Relaxed structures from a DFT study of a regular O atom near the interface of amorphous Al2O3 on amorphous InGaZn4O7

They can include metastable forms and reference structures, such as a clean host or a free molecule. Learned potentials proposed many of the starting structures, and made any amorphous part.

A reaction's end (Al52Ga11HIn11O155Zn44, charge +1), relaxed in r2SCAN:
274
Lattice="11 0 0 0 11 0 0 0 25.5228" pbc="T T T"
Al 3.62 1.338 0.043
Zn 3.547 4.369 0.05
Zn 0.554 1.321 0.2
O 5.505 3.88 0.182
O 8.557 7.735 0.178
Al 10.676 4.559 0.356
Zn 2.237 6.964 0.405
Zn 10.508 7.883 0.448
Zn 5.088 8.631 0.403
Ga 6.643 0.485 0.527
O 7 9.714 0.591
In 7.561 5.804 0.68
O 3.205 8.832 0.8
Zn 8.617 2.297 1.423
O 2.988 5.579 1.442
O 6.015 7.186 1.44
O 3.945 1.867 1.701
O 10.422 1.545 1.83
O 6.874 1.357 2.13
O 7.757 3.972 2.071
O 10.845 4.452 2.148
O 0.882 7.585 2.091
In 7.749 8.441 2.131
In 5.7 3.181 2.274
Zn 4.46 6.502 2.374
Zn 1.349 5.675 2.579
O 8.703 6.591 2.571
Zn 2.366 8.889 2.636
Zn 10.719 10.881 2.784
O 9.548 9.35 2.959
O 1.677 10.673 3.04
Ga 3.058 0.944 3.054
Zn 0.333 2.754 3.168
O 4.875 4.865 3.319
Zn 10.485 7.663 3.513
In 8.949 4.803 3.637
O 3.814 7.903 3.608
O 6.967 9.582 3.664
O 2.159 2.416 3.812
O 4.411 10.97 3.82
Zn 6.324 0.608 3.855
O 5.474 2.498 4.391
O 1.96 5.455 4.439
Zn 5.269 8.955 4.442
Ga 8.665 10.013 4.608
O 10.208 3.355 4.714
In 3.438 3.83 4.653
O 10.302 0.162 4.786
Zn 5.746 5.755 4.816
O 0.95 8.384 4.82
O 9.96 6.307 5.035
Zn 2.622 7.29 5.046
Zn 1.063 10.338 5.168
O 7.566 5.006 5.265
O 7.691 0.444 5.359
O 6.364 7.381 5.561
Zn 4.336 0.541 5.694
In 0.387 4.823 5.732
O 8.93 8.642 5.819
Zn 9.445 1.576 5.902
Ga 8.138 6.856 5.903
O 4.651 4.667 6.08
O 2.475 0.257 6.167
In 6.462 3.247 6.167
O 5.1 9.772 6.208
O 1.86 3.572 6.633
In 10.787 7.981 6.561
O 3.3 7.744 6.786
Zn 6.682 10.793 6.918
O 5.437 1.468 7.045
Zn 1.509 1.651 6.956
O 8.223 2.49 7.135
Zn 5.387 8.158 7.233
O 0.592 6.184 7.393
Zn 2.85 9.608 7.39
O 0.799 9.524 7.452
O 10.726 1.486 7.585
O 8.697 6.852 7.727
Zn 4.689 5.13 7.944
Zn 2.383 6.79 8.143
O 6.248 4.045 8.206
O 6.813 9.605 8.438
Zn 9.698 2.876 8.52
Ga 1.988 3.834 8.481
O 5.568 6.765 8.541
Zn 4.247 1.212 8.551
Zn 0.068 10.853 8.64
Zn 7.012 2.353 8.76
Zn 7.283 5.637 8.847
Zn 10.18 5.742 8.817
O 2.602 2.162 8.945
O 3.877 10.333 8.898
O 3.112 5.14 9.105
In 8.421 8.497 9.172
O 0.36 4.018 9.283
O 8.78 4.489 9.359
O 2.324 7.834 9.706
O 9.544 10.177 9.713
O 5.703 1.42 9.917
Zn 5.743 10.252 10.043
O 8.564 2.074 10.084
O 10.301 7.225 10.096
O 1.167 0.012 10.28
O 7.504 7.095 10.435
Zn 5.531 7.312 10.383
In 2.859 9.668 10.65
Ga 8.57 0.398 10.819
Ga 0.958 7.413 10.796
In 2.149 1.741 11
Ga 8.41 3.723 11.109
Zn 3.555 5.165 11.093
Zn 0.266 4.341 11.196
O 4.758 8.882 11.198
O 6.594 3.97 11.336
Ga 5.459 2.502 11.356
O 7.185 10.39 11.362
Zn 10.804 10.061 11.474
O 3.768 3.275 11.616
O 1.6 5.788 11.67
O 3.498 0.373 11.803
Zn 8.925 6.98 11.765
O 9.592 5.005 11.851
O 4.919 6.192 11.984
O 1.207 8.788 11.973
O 0.714 2.727 12.149
O 9.755 0.476 12.223
H 1.479 5.919 12.63
O 9.437 8.676 12.617
Zn 6.494 5.354 12.77
O 8.44 2.717 12.901
Zn 4.826 7.986 12.929
Zn 7.802 9.644 13.04
O 5.668 1.661 13.09
Ga 10.16 2.044 13.158
Al 4.145 0.642 13.394
O 8.002 6.255 13.641
Zn 0.079 8.497 13.65
Zn 4.264 3.398 13.764
Zn 9.759 5.383 13.813
O 3.172 7.643 13.965
Ga 7.098 2.439 14.126
Zn 1.534 2.77 14.138
O 6.367 8.39 14.09
O 3.204 1.809 14.227
O 6.119 4.088 14.318
O 0.201 6.692 14.302
O 4.266 10.113 14.297
O 0.188 1.311 14.441
O 10.552 3.764 14.411
O 2.758 4.506 14.353
O 7.213 10.699 14.603
O 1.231 9.714 14.693
Al 2.937 6.19 14.85
Al 2.868 9.129 14.909
Al 7.528 7.332 14.998
Al 5.795 9.812 15.255
Al 0.335 0.002 15.517
O 7.798 1.92 15.785
O 8.954 7.798 15.948
O 9.692 10.415 15.935
Al 8.121 0.203 15.996
Al 5.925 4.743 16.048
O 4.23 5.666 16.017
Al 10.778 3.779 16.132
Al 0.229 6.75 16.074
O 4.672 3.237 16.25
O 6.622 6.402 16.163
O 1.505 3.197 16.316
Al 3.072 4.11 16.303
O 1.9 6.153 16.282
O 3.166 8.682 16.545
O 5.351 0.171 16.571
O 10.195 5.428 16.654
O 6.349 8.898 16.688
O 7.459 4.209 16.949
O 0.91 0.462 17.041
O 0.337 8.259 17.05
Al 9.709 8.976 16.984
Al 4.885 1.754 17.189
O 9.871 2.878 17.273
Al 7.987 2.57 17.535
Al 1.578 1.912 17.597
Al 8.641 5.368 17.592
Al 3.4 6.293 17.599
O 7.734 10.989 17.739
Al 6.359 7.418 17.761
Al 1.948 8.726 17.797
O 3.287 1.521 17.959
O 3.077 4.576 18.04
Al 6.076 10.21 17.983
O 6.219 2.36 18.238
O 5.003 6.436 18.43
O 7.748 6.576 18.533
O 2.437 7.273 18.662
O 9.489 9.441 18.688
O 2.207 10.055 18.895
O 1.085 2.865 18.996
O 8.788 1.895 19.103
O 9.178 4.571 19.138
O 5.891 8.768 19.055
Al 10.2 3.057 19.15
O 5.114 0.146 19.333
Al 8.938 0.134 19.254
Al 3.343 0.342 19.302
Al 2.511 4.1 19.651
Al 5.787 3.069 19.772
O 6.469 4.671 20.095
O 1.116 5.298 20.064
Al 5.194 5.893 20.11
Al 9.991 8.512 20.084
O 3.983 3.027 20.168
Al 8.159 5.625 20.172
O 0.712 8.406 20.198
O 10.68 0.26 20.29
Al 1.975 6.987 20.358
O 9.293 7.008 20.464
Al 1.18 10.145 20.465
O 3.569 5.523 20.646
Al 5.013 8.614 20.587
O 7.766 10.77 20.57
O 2.463 0.416 20.84
Al 6.125 0.307 20.886
O 10.495 3.043 20.984
O 3.294 8.312 21.009
O 5.976 2.036 21.192
O 5.848 7.135 21.195
Al 0.511 4.406 21.439
Al 10.739 1.435 21.696
O 9.528 9.18 21.673
O 5.293 9.957 21.668
Al 4.344 2.57 21.898
O 2.135 3.78 22.002
O 8.367 5.546 22.038
O 1.819 6.62 22.156
Al 9.024 7.294 22.205
Al 8.412 10.467 22.254
O 0.951 10.064 22.399
O 9.228 1.116 22.543
Al 3.269 5.31 22.517
Al 2.354 0.304 22.625
O 3.989 1.108 22.81
O 4.709 4.055 22.833
Al 2.971 8.044 22.78
O 1.072 1.613 22.949
O 6.838 0.287 23.014
O 10.759 4.823 22.993
O 7.622 7.938 23.01
Al 5.97 7.201 23.1
O 4.207 6.795 23.168
O 10.431 7.482 23.296
O 7.537 3.366 23.41
Al 8.932 4.577 23.363
Al 10.616 9.298 23.403
Al 5.071 10.529 23.41
O 3.26 9.817 23.51
Al 7.888 1.646 23.563
Al 0.81 6.342 23.685
Al 1.636 3.252 23.765
O 8.967 9.934 23.924
Al 6.032 4.206 24.023
O 2.265 5.059 24.087
O 5.745 8.841 24.113
O 6.542 5.865 24.218
O 1.936 7.839 24.251
Al 7.698 8.875 24.57
O 3.024 2.719 24.741
Al 2.119 9.552 25.03
O 5.046 0.386 25.109
O 0.394 3.147 25.11
O 9.062 4.711 25.146
O 0.298 9.519 25.117
O 8.008 1.464 25.288
O 0.338 6.126 25.449
O 2.173 0.31 25.496

A reaction's end (Al52Ga11HIn11O155Zn44, charge +1), relaxed in r2SCAN:
274
Lattice="11 0 0 0 11 0 0 0 25.5228" pbc="T T T"
O 2.179 0.322 0.001
Al 3.622 1.352 0.044
Zn 3.566 4.387 0.052
Zn 0.555 1.331 0.19
O 5.519 3.894 0.175
O 8.558 7.746 0.176
Al 10.681 4.577 0.356
Zn 2.259 6.955 0.366
Zn 10.515 7.901 0.442
Zn 5.092 8.634 0.393
Ga 6.643 0.499 0.522
O 7.002 9.728 0.588
In 7.559 5.814 0.665
O 3.21 8.837 0.792
Zn 8.613 2.316 1.412
O 2.997 5.598 1.445
O 6.015 7.196 1.441
O 3.96 1.883 1.699
O 10.422 1.569 1.821
O 6.873 1.371 2.124
O 7.763 3.993 2.068
O 10.855 4.473 2.147
O 0.878 7.606 2.098
In 7.749 8.45 2.125
In 5.706 3.205 2.275
Zn 4.461 6.522 2.389
Zn 1.357 5.702 2.58
O 8.71 6.608 2.578
Zn 2.375 8.889 2.62
Zn 10.696 10.898 2.746
Ga 3.062 0.967 3.04
O 9.548 9.361 2.952
O 1.675 10.687 3.017
Zn 0.335 2.776 3.166
O 4.878 4.886 3.332
Zn 10.489 7.678 3.52
In 8.95 4.823 3.641
O 3.808 7.917 3.631
O 6.964 9.594 3.655
O 2.163 2.428 3.812
O 4.396 10.993 3.834
Zn 6.309 0.635 3.857
O 5.492 2.526 4.382
O 1.964 5.478 4.446
Zn 5.286 8.954 4.443
Ga 8.663 10.028 4.595
O 10.208 3.377 4.711
In 3.437 3.847 4.669
O 10.303 0.179 4.765
Zn 5.752 5.766 4.832
O 0.955 8.412 4.849
Zn 1.089 10.37 5.042
O 9.968 6.334 5.051
Zn 2.628 7.305 5.087
O 7.69 0.456 5.344
O 7.581 5.033 5.282
O 6.369 7.393 5.582
Zn 4.286 0.504 5.715
In 0.392 4.838 5.738
O 8.93 8.671 5.821
Zn 9.44 1.582 5.893
Ga 8.148 6.881 5.914
O 4.654 4.682 6.099
O 2.421 0.195 6.19
In 6.458 3.263 6.17
O 5.1 9.764 6.205
O 1.852 3.561 6.61
In 10.785 7.994 6.578
O 3.28 7.719 6.852
Zn 6.671 10.815 6.894
O 5.414 1.47 7.022
Zn 1.507 1.639 6.981
O 8.213 2.49 7.125
Zn 5.338 8.155 7.242
O 0.6 6.181 7.414
Zn 2.796 9.586 7.432
O 10.708 1.452 7.581
O 8.759 6.914 7.75
O 0.815 9.361 7.678
Zn 4.697 5.152 7.977
O 6.256 4.052 8.214
Zn 2.333 6.829 8.258
Zn 4.259 1.156 8.539
Zn 9.699 2.877 8.504
Ga 2.01 3.831 8.46
O 6.783 9.697 8.458
O 5.625 6.785 8.556
Zn 0.073 10.841 8.644
O 2.603 2.121 8.845
Zn 6.974 2.336 8.754
Zn 10.215 5.772 8.837
Zn 7.306 5.637 8.86
O 3.877 10.284 8.915
O 3.119 5.117 9.117
In 8.344 8.552 9.131
O 0.394 3.958 9.303
O 8.809 4.502 9.345
O 9.56 10.131 9.736
O 5.674 1.396 9.931
O 2.505 7.675 9.935
O 8.535 2.056 10.026
Zn 5.757 10.277 10.111
O 1.231 10.995 10.246
O 10.549 6.959 10.352
O 7.576 7.123 10.433
Zn 5.556 7.318 10.411
In 2.901 9.616 10.686
Ga 8.629 0.417 10.839
In 2.228 1.701 10.914
Ga 8.402 3.661 11.077
Zn 0.298 4.607 11.12
Ga 1.181 7.261 11.105
Zn 3.504 5.122 11.178
O 6.595 3.909 11.349
O 4.834 8.887 11.288
Ga 5.426 2.469 11.39
Zn 10.846 10.034 11.425
O 7.23 10.449 11.404
O 3.719 3.189 11.538
Zn 9.015 6.963 11.746
O 3.49 0.319 11.851
O 9.574 4.867 11.877
O 4.962 6.149 11.936
O 9.988 0.644 12.039
O 1.233 8.833 12.045
O 0.851 2.853 12.132
O 1.724 5.705 12.053
O 9.425 8.715 12.619
H 1.43 3.416 12.688
Zn 6.482 5.303 12.777
O 8.431 2.605 12.886
Zn 4.736 7.831 12.995
Zn 7.709 9.545 13.026
O 5.652 1.613 13.114
Ga 10.189 2.081 13.216
Al 4.197 0.469 13.425
O 8.025 6.229 13.602
Zn 0.024 8.555 13.665
Zn 9.666 5.233 13.801
O 2.996 7.458 13.87
Al 1.973 5.997 14.021
Ga 7.099 2.411 14.122
Zn 4.311 3.26 14.054
O 6.367 8.296 14.114
O 2.646 4.303 14.235
O 0.181 6.631 14.177
O 0.257 1.132 14.336
O 6.168 4.067 14.338
O 4.245 9.903 14.329
O 3.353 1.564 14.421
O 10.495 3.64 14.426
Zn 1.694 2.358 14.586
O 7.193 10.63 14.608
O 1.242 9.554 14.848
Al 2.863 8.845 14.942
Al 7.591 7.282 14.982
Al 5.798 9.726 15.277
Al 0.348 10.916 15.548
O 7.802 1.881 15.764
O 9.098 7.769 15.833
O 1.737 5.944 15.939
Al 8.111 0.169 15.983
O 4.309 5.691 16.002
Al 0.113 6.712 16.018
O 9.692 10.385 15.952
Al 5.869 4.762 16.07
O 4.566 3.253 16.176
Al 10.728 3.764 16.155
Al 2.935 4.441 16.171
O 6.812 6.356 16.236
O 1.467 3.232 16.344
O 5.312 0.126 16.57
O 10.059 5.391 16.568
O 3.186 8.36 16.597
O 6.436 8.894 16.714
O 0.904 0.542 17.008
O 7.371 4.13 16.995
Al 9.719 8.936 16.988
Al 4.809 1.764 17.098
O 0.326 8.17 17.074
O 9.837 2.829 17.276
Al 3.531 6.49 17.441
Al 7.932 2.5 17.546
Al 8.515 5.351 17.55
Al 1.589 1.963 17.624
O 7.736 0.041 17.735
Al 6.425 7.451 17.813
Al 1.916 8.631 17.84
O 3.037 4.735 17.947
O 3.27 1.515 17.962
Al 6.087 10.246 18.001
O 6.138 2.309 18.2
O 5.042 6.518 18.439
O 7.789 6.604 18.575
O 2.431 7.191 18.647
O 9.463 9.425 18.675
O 2.2 10.037 18.826
O 1.07 2.925 18.986
O 8.745 1.908 19.14
Al 10.164 3.068 19.144
O 9.163 4.577 19.099
O 5.952 8.803 19.074
O 5.095 0.119 19.35
Al 8.931 0.144 19.263
Al 3.339 0.314 19.269
Al 2.508 4.195 19.523
Al 5.739 3.081 19.719
O 3.942 3.103 20.112
O 6.457 4.676 20.058
O 1.119 5.301 20.083
Al 5.192 5.911 20.097
O 0.721 8.409 20.143
Al 9.992 8.496 20.073
Al 8.181 5.618 20.169
O 10.67 0.262 20.26
Al 2.009 6.962 20.351
Al 1.172 10.139 20.431
O 9.338 6.984 20.482
O 3.562 5.572 20.644
Al 5.029 8.633 20.583
O 7.745 10.78 20.566
O 2.447 0.404 20.797
Al 6.104 0.335 20.899
O 10.495 3.039 20.979
O 3.297 8.337 20.987
O 5.91 2.064 21.154
O 5.851 7.147 21.194
Al 0.55 4.37 21.438
Al 10.735 1.43 21.685
O 9.524 9.184 21.653
O 5.291 9.967 21.68
Al 4.268 2.625 21.855
O 2.171 3.769 22.049
O 8.361 5.545 22.04
O 1.824 6.643 22.155
Al 9.025 7.292 22.206
Al 8.399 10.469 22.24
O 0.944 10.066 22.367
O 9.225 1.114 22.53
Al 3.277 5.335 22.522
Al 2.348 0.314 22.591
O 3.961 1.141 22.775
O 4.71 4.083 22.819
Al 2.965 8.071 22.763
O 1.065 1.612 22.943
O 6.827 0.317 22.994
O 10.779 4.822 22.982
O 7.625 7.945 23.007
Al 5.969 7.217 23.092
O 4.205 6.829 23.168
O 10.428 7.495 23.297
O 7.546 3.373 23.404
Al 8.95 4.574 23.352
Al 10.612 9.311 23.39
Al 5.063 10.554 23.403
O 3.25 9.845 23.503
Al 7.892 1.654 23.555
Al 0.81 6.356 23.674
Al 1.644 3.265 23.779
O 8.959 9.944 23.909
Al 6.037 4.216 24.005
O 2.276 5.092 24.102
O 5.75 8.862 24.109
O 6.533 5.88 24.214
O 1.93 7.867 24.242
Al 7.695 8.884 24.565
O 3.026 2.737 24.754
Al 2.118 9.57 25.029
O 5.048 0.409 25.094
O 0.397 3.161 25.112
O 9.07 4.723 25.138
O 0.293 9.546 25.105
O 8.014 1.47 25.281
O 0.341 6.146 25.445

A reaction's end (Al52Ga11HIn11O155Zn44, charge +1), relaxed in HSE06:
274
Lattice="11 0 0 0 11 0 0 0 25.5228" pbc="T T T"
Al 3.634 1.347 0.025
Zn 3.572 4.38 0.044
Zn 0.569 1.341 0.18
O 5.519 3.874 0.168
O 8.576 7.764 0.177
Al 10.706 4.582 0.33
Zn 2.254 6.977 0.368
Zn 10.531 7.903 0.424
Zn 5.105 8.643 0.373
Ga 6.655 0.5 0.503
O 7.016 9.732 0.571
In 7.592 5.832 0.671
O 3.216 8.847 0.773
Zn 8.624 2.307 1.405
O 3.005 5.609 1.422
O 6.024 7.207 1.421
O 3.961 1.867 1.683
O 10.438 1.561 1.815
O 6.877 1.365 2.106
O 7.774 3.986 2.057
O 10.878 4.476 2.112
O 0.88 7.605 2.091
In 7.751 8.456 2.112
In 5.728 3.197 2.258
Zn 4.47 6.527 2.368
Zn 1.368 5.7 2.562
O 8.667 6.591 2.554
Zn 2.377 8.904 2.602
Zn 10.689 10.902 2.771
Ga 3.06 0.97 3.033
O 9.537 9.355 2.957
O 1.674 10.692 3.028
Zn 0.331 2.796 3.155
O 4.879 4.877 3.294
Zn 10.494 7.689 3.522
In 8.934 4.825 3.635
O 3.801 7.916 3.614
O 6.961 9.586 3.639
O 4.393 0.018 3.841
O 2.177 2.446 3.792
Zn 6.307 0.644 3.853
O 5.538 2.541 4.359
O 1.956 5.468 4.439
Zn 5.289 8.945 4.437
In 3.442 3.865 4.606
Ga 8.641 10.005 4.603
O 10.202 3.406 4.683
O 10.27 0.165 4.776
Zn 5.761 5.723 4.817
O 0.932 8.4 4.854
O 9.954 6.327 5.019
Zn 2.613 7.315 5.066
Zn 1.053 10.356 5.078
O 7.577 5.015 5.278
O 7.666 0.422 5.362
O 6.344 7.371 5.555
Zn 4.24 0.477 5.725
In 0.377 4.844 5.723
O 8.913 8.64 5.817
Zn 9.391 1.537 5.939
Ga 8.12 6.859 5.901
O 4.632 4.649 6.06
O 2.378 0.213 6.204
In 6.429 3.225 6.181
O 5.07 9.748 6.196
In 10.755 7.965 6.569
O 1.773 3.578 6.665
O 3.236 7.726 6.842
Zn 6.613 10.815 6.912
O 5.347 1.464 7.027
Zn 1.476 1.66 7.003
O 8.154 2.453 7.16
Zn 5.301 8.133 7.219
O 0.531 6.168 7.411
Zn 2.757 9.591 7.439
O 10.669 1.464 7.601
O 0.76 9.384 7.607
O 8.684 6.871 7.73
Zn 4.663 5.157 7.925
O 6.217 4.06 8.19
Zn 2.271 6.829 8.226
Zn 9.656 2.855 8.548
Ga 1.929 3.835 8.509
O 5.574 6.778 8.545
O 6.739 9.679 8.465
Zn 4.203 1.195 8.574
Zn 0.019 10.822 8.628
Zn 6.937 2.386 8.818
Zn 7.279 5.635 8.823
O 2.524 2.128 8.896
Zn 10.207 5.726 8.935
O 3.812 10.309 8.932
O 3.086 5.129 9.06
In 8.293 8.499 9.087
O 0.364 4.016 9.418
O 8.752 4.468 9.363
O 9.458 10.116 9.664
O 2.399 7.676 9.905
O 5.61 1.459 9.965
O 8.515 2.046 10.092
Zn 5.653 10.263 10.091
O 10.423 7.128 10.256
O 1.136 10.958 10.254
O 7.521 7.108 10.41
Zn 5.533 7.321 10.404
In 2.813 9.607 10.682
Ga 8.501 0.348 10.769
In 2.103 1.688 10.952
Zn 3.474 5.226 11.045
Ga 8.386 3.688 11.112
Ga 1.054 7.26 11.05
O 4.728 8.862 11.258
Zn 10.725 9.912 11.328
Ga 5.316 2.511 11.433
O 6.576 3.875 11.429
Zn 0.358 4.383 11.376
O 7.105 10.425 11.387
O 3.612 3.268 11.521
Zn 8.958 6.951 11.725
O 3.446 0.334 11.815
O 9.565 4.935 11.858
O 4.929 6.15 11.936
O 1.664 5.763 12.025
O 1.166 8.814 12.022
O 9.724 0.353 12.129
O 0.68 2.624 12.149
O 9.366 8.643 12.646
Zn 6.419 5.286 12.822
O 8.498 2.663 12.944
Ga 10.164 1.863 13.036
H 2.95 4.082 12.993
Zn 4.72 7.856 12.977
Zn 7.723 9.604 13.019
O 5.58 1.652 13.184
Al 4.064 0.516 13.42
O 7.967 6.203 13.648
Zn 10.993 8.633 13.676
Zn 9.633 5.241 13.808
O 2.805 4.414 13.907
O 2.991 7.52 13.88
Al 1.946 6.079 13.951
Ga 7.147 2.392 14.144
O 6.333 8.351 14.102
Zn 1.462 2.621 14.21
O 0.212 6.748 14.207
O 3.115 1.655 14.275
Zn 4.405 3.086 14.315
O 0.072 1.238 14.445
O 10.736 3.869 14.443
O 6.191 4.033 14.417
O 4.207 9.993 14.367
O 7.209 10.671 14.623
O 1.246 9.653 14.832
Al 2.843 8.903 14.948
Al 7.545 7.321 14.976
Al 5.791 9.778 15.264
Al 0.347 10.993 15.575
O 7.835 1.885 15.807
O 1.765 5.786 15.834
O 8.999 7.822 15.861
Al 8.133 0.166 16.013
O 4.305 5.635 16.048
Al 0.225 6.706 16.009
O 9.713 10.392 15.981
Al 5.93 4.81 16.097
Al 10.884 3.879 16.163
O 6.725 6.423 16.222
O 1.599 3.213 16.278
O 4.557 3.221 16.276
Al 2.993 4.4 16.336
O 5.343 0.172 16.583
O 3.156 8.333 16.583
O 10.157 5.477 16.655
O 6.345 8.909 16.711
O 7.446 4.204 16.986
O 0.355 8.167 17.038
Al 9.733 8.928 16.977
O 0.912 0.539 17.061
Al 4.875 1.753 17.222
O 9.916 2.966 17.249
Al 8.024 2.578 17.519
Al 3.584 6.522 17.476
Al 1.643 1.966 17.58
Al 8.635 5.354 17.606
O 7.751 10.971 17.749
Al 6.458 7.463 17.803
Al 1.917 8.638 17.846
O 3.302 1.51 18
O 3.067 4.779 18.038
Al 6.102 10.233 17.996
O 6.227 2.367 18.233
O 5.074 6.548 18.467
O 7.821 6.599 18.561
O 2.438 7.197 18.644
O 9.519 9.412 18.674
O 2.233 10.024 18.839
O 1.126 2.945 18.946
O 8.855 1.88 19.036
Al 10.24 3.074 19.116
O 6 8.812 19.094
Al 8.969 0.123 19.233
O 9.186 4.563 19.151
O 5.125 0.146 19.332
Al 3.358 0.301 19.286
Al 2.536 4.189 19.593
Al 5.791 3.105 19.754
O 3.995 3.109 20.134
O 6.483 4.702 20.08
O 1.136 5.306 20.092
Al 5.212 5.926 20.118
O 0.747 8.406 20.147
Al 10.02 8.499 20.08
Al 8.193 5.63 20.184
O 10.697 0.246 20.268
Al 2.033 6.962 20.353
Al 1.192 10.137 20.439
O 9.344 6.996 20.484
Al 5.069 8.632 20.589
O 7.792 10.81 20.559
O 3.587 5.573 20.658
O 2.469 0.395 20.803
Al 6.146 0.34 20.884
O 10.546 3.022 20.95
O 3.338 8.325 20.983
O 5.958 2.067 21.166
O 5.88 7.152 21.21
Al 0.554 4.374 21.437
Al 10.767 1.422 21.674
O 9.54 9.185 21.655
O 5.317 9.985 21.66
Al 4.318 2.619 21.866
O 2.183 3.777 22.021
O 8.379 5.555 22.044
O 1.852 6.646 22.15
Al 9.043 7.299 22.209
Al 8.437 10.489 22.232
O 0.963 10.072 22.369
O 9.258 1.13 22.53
Al 3.295 5.332 22.523
Al 2.37 0.314 22.592
O 3.988 1.138 22.768
O 4.731 4.078 22.827
Al 2.999 8.063 22.757
O 1.094 1.617 22.925
O 6.86 0.318 22.982
O 10.784 4.823 22.972
O 7.649 7.935 23.023
Al 5.994 7.213 23.104
O 4.231 6.819 23.171
O 10.454 7.495 23.283
O 7.567 3.379 23.408
Al 8.958 4.589 23.359
Al 10.635 9.308 23.382
Al 5.087 10.557 23.387
Al 7.916 1.659 23.547
O 3.275 9.842 23.484
Al 0.835 6.357 23.66
Al 1.661 3.263 23.758
O 8.984 9.949 23.898
Al 6.056 4.215 24.018
O 2.286 5.082 24.083
O 5.767 8.867 24.09
O 6.555 5.874 24.229
O 1.956 7.868 24.223
Al 7.719 8.895 24.559
O 3.032 2.731 24.741
Al 2.134 9.571 25.002
O 5.063 0.41 25.077
O 0.408 3.163 25.084
O 9.088 4.74 25.135
O 0.315 9.537 25.088
O 8.025 1.47 25.268
O 0.362 6.151 25.424
O 2.188 0.322 25.487
